Relaxed structures from a DFT study of one H2 molecule in amorphous SiOCN with 11% H (modelled as Si40O40N18C10H14)

They can include metastable forms, forms that only their symmetry keeps from distorting, and reference structures, such as a clean host or a free molecule. Many lattices were held, and may come from another functional. Learned potentials proposed many of the starting structures, and made any amorphous part.

A cell of the film with one added H2 (10 C, 16 H, 18 N, 40 O and 40 Si atoms), relaxed in r2SCAN+rVV10:
124
Lattice="11.5815 -0.0167 -0.0418 -0.0167 11.3919 0.1708 -0.0417 0.1703 11.4235" pbc="T T T"
Si 3.897 7.578 0.234
Si 0.792 3.095 0.26
Si 6.065 5.607 0.396
O 5.451 7.097 0.411
Si 3.991 10.449 0.616
N 6.753 2.419 0.7
O 5.365 11.363 0.721
Si 5.261 1.576 0.915
N 1.973 2.105 1.013
Si 11.037 5.586 0.965
O 0.916 6.277 0.981
N 11.36 3.898 1.31
N 2.984 4.663 1.666
N 3.074 7.476 1.741
O 8.825 3.636 1.911
Si 7.221 3.535 1.992
N 6.407 5.069 1.973
Si 2.082 6.102 2.143
Si 2.85 2.974 2.265
N 10.287 6.412 2.256
H 9.267 6.451 2.27
N 3.678 10.14 2.264
H 6.172 8.209 2.372
H 11.108 1.102 2.517
Si 10.288 3.277 2.529
C 4.391 1.794 2.692
Si 3.788 8.5 2.877
N 10.52 1.682 3.12
Si 3.631 0.089 3.214
C 5.505 7.841 3.166
Si 5.983 6.005 3.38
O 6.91 2.968 3.467
O 1.935 3.174 3.601
Si 10.933 5.838 3.748
O 10.448 4.274 3.793
O 2.143 0.385 3.862
C 1.285 5.965 3.878
O 4.876 5.008 4.1
H 5.913 8.299 4.077
Si 5.717 2.176 4.219
H 7.892 7.182 4.309
N 2.838 8.472 4.269
O 6.409 0.744 4.554
Si 10.225 0.926 4.644
H 8.095 5.436 4.553
C 7.37 6.255 4.563
O 4.308 10.746 4.707
Si 1.703 4.312 4.76
O 8.927 11.32 4.84
O 10.194 6.48 5.026
Si 1.776 7.382 5.019
O 11.558 0.154 5.181
Si 1.578 0.134 5.378
Si 3.48 9.55 5.417
H 11.039 3.6 5.546
O 0.446 8.152 5.563
Si 7.485 11.365 5.638
O 3.038 4.298 5.689
Si 4.617 4.546 5.652
O 9.799 1.957 5.82
N 5.447 2.97 5.811
N 7.17 9.713 5.87
C 0.431 3.848 5.987
H 6.182 9.463 5.963
O 2.157 10.125 6.138
Si 10.722 7.466 6.215
Si 6.782 6.246 6.318
O 4.555 8.73 6.298
H 0.85 2.908 6.383
O 2.578 6.987 6.404
O 2.195 1.112 6.535
O 9.603 8.588 6.527
N 5.076 5.985 6.574
O 7.373 4.82 6.788
Si 4.058 7.314 7.026
Si 8.091 8.864 7.033
C 7.476 0.857 7.168
Si 9.206 1.714 7.316
Si 5.941 2.089 7.346
O 7.286 7.467 7.26
Si 0.286 4.792 7.547
C 11.061 6.424 7.682
O 4.557 1.325 7.769
O 8.962 3.187 7.848
Si 2.994 0.854 7.966
O 1.828 4.936 8.051
H 10.078 6.263 8.14
Si 7.77 4.188 8.194
O 10.475 1.194 8.302
O 8.203 9.736 8.416
H 0.084 6.985 8.462
H 0.588 9.729 8.497
H 11.438 9.842 8.533
O 11.353 3.66 8.62
N 4.07 7.97 8.603
O 3.192 10.689 8.647
O 3.89 3.853 8.768
Si 7.224 11.01 8.805
C 6.502 3.098 9.002
Si 2.291 3.756 9.041
O 8.504 5.4 8.979
O 5.738 10.313 9.008
C 1.935 1.888 9.147
Si 0.02 2.128 9.142
Si 4.276 9.582 9.234
H 3.668 7.33 9.291
Si 4.978 3.515 9.921
H 8.972 0.422 10.119
C 7.877 0.525 10.188
Si 7.505 2.355 10.513
Si 8.782 5.079 10.53
O 11.39 2.244 10.724
O 8.748 3.443 10.659
N 1.873 4.217 10.655
O 3.034 6.625 10.817
Si 2.681 1.654 10.932
N 4.293 2.262 10.942
N 4.877 4.834 10.985
O 10.143 5.794 11.011
N 4.022 9.295 10.961
O 7.508 5.773 11.206
H 7.562 11.359 11.255
Si 3.176 5.077 11.383
O 2.734 11.468 11.4

A cell of the film with one added H2 (10 C, 16 H, 18 N, 40 O and 40 Si atoms), relaxed in r2SCAN+rVV10:
124
Lattice="11.5815 -0.0167 -0.0418 -0.0167 11.3919 0.1708 -0.0417 0.1703 11.4235" pbc="T T T"
Si 3.895 7.578 0.332
Si 0.793 3.093 0.356
Si 6.065 5.608 0.491
O 5.45 7.097 0.508
Si 3.991 10.447 0.713
N 6.753 2.42 0.797
O 5.366 11.36 0.82
Si 5.263 1.573 1.012
N 1.974 2.105 1.111
Si 11.039 5.585 1.063
O 0.916 6.278 1.079
N 11.361 3.897 1.405
N 2.985 4.663 1.763
N 3.073 7.476 1.839
O 8.826 3.64 2.007
Si 7.222 3.536 2.088
N 6.41 5.07 2.068
Si 2.083 6.101 2.241
Si 2.853 2.974 2.362
H 9.269 6.448 2.37
N 10.289 6.41 2.355
N 3.677 10.14 2.362
H 6.174 8.21 2.471
H 11.342 9.678 2.546
H 11.092 1.086 2.613
Si 10.288 3.274 2.623
H 0.407 10.07 2.553
C 4.394 1.792 2.788
Si 3.789 8.499 2.975
N 10.519 1.68 3.216
Si 3.635 0.089 3.312
C 5.507 7.84 3.264
Si 5.985 6.004 3.477
O 6.914 2.969 3.564
O 1.94 3.173 3.7
Si 10.935 5.834 3.846
O 10.45 4.27 3.888
O 2.146 0.386 3.957
C 1.287 5.963 3.976
O 4.879 5.007 4.196
H 5.913 8.298 4.176
Si 5.722 2.174 4.316
H 7.895 7.179 4.407
N 2.841 8.47 4.368
O 6.417 0.742 4.647
H 8.096 5.432 4.649
Si 10.227 0.926 4.742
C 7.372 6.253 4.661
O 4.31 10.746 4.806
Si 1.707 4.31 4.859
O 8.932 11.315 4.939
O 10.196 6.474 5.126
Si 1.779 7.381 5.117
O -0.019 0.177 5.321
Si 1.581 0.137 5.474
Si 3.48 9.55 5.516
H 11.041 3.601 5.642
Si 4.621 4.544 5.749
O 0.447 8.148 5.661
Si 7.489 11.36 5.736
O 3.043 4.296 5.787
O 9.797 1.956 5.917
N 5.451 2.967 5.907
N 7.174 9.708 5.969
C 0.433 3.847 6.084
H 6.187 9.459 6.064
O 2.155 10.126 6.233
Si 10.724 7.462 6.313
Si 6.787 6.242 6.417
O 4.556 8.731 6.397
H 0.85 2.906 6.48
O 2.583 6.985 6.501
O 2.2 1.113 6.631
O 9.608 8.586 6.632
N 5.081 5.983 6.671
O 7.379 4.815 6.884
Si 4.062 7.313 7.125
Si 8.094 8.86 7.135
C 7.477 0.853 7.266
Si 9.209 1.709 7.414
Si 5.944 2.087 7.444
O 7.294 7.461 7.362
Si 0.289 4.789 7.645
C 11.071 6.425 7.783
O 4.56 1.323 7.867
O 8.964 3.18 7.952
Si 2.997 0.852 8.063
O 1.832 4.932 8.147
Si 7.774 4.185 8.291
H 10.094 6.269 8.254
O 10.483 1.188 8.395
O 8.2 9.731 8.519
H 0.106 6.986 8.553
O 11.355 3.658 8.719
N 4.075 7.967 8.702
O 3.19 10.688 8.743
O 3.893 3.851 8.866
Si 7.223 11.007 8.905
C 6.504 3.097 9.1
Si 2.295 3.753 9.139
O 8.512 5.397 9.073
O 5.736 10.314 9.11
C 1.937 1.886 9.245
Si 0.023 2.126 9.238
Si 4.274 9.581 9.332
H 3.673 7.327 9.39
Si 4.981 3.513 10.02
H 8.973 0.425 10.214
C 7.878 0.526 10.285
Si 7.508 2.355 10.612
Si 8.782 5.081 10.626
O 11.39 2.242 10.82
O 8.749 3.445 10.759
N 1.875 4.215 10.751
O 3.033 6.624 10.915
Si 2.682 1.652 11.03
N 4.294 2.261 11.04
N 4.877 4.833 11.083
O 10.141 5.797 11.111
N 4.019 9.294 11.059
O 7.505 5.778 11.293
H 7.568 11.36 11.354
Si 3.176 5.076 11.48
O 2.731 11.466 11.501
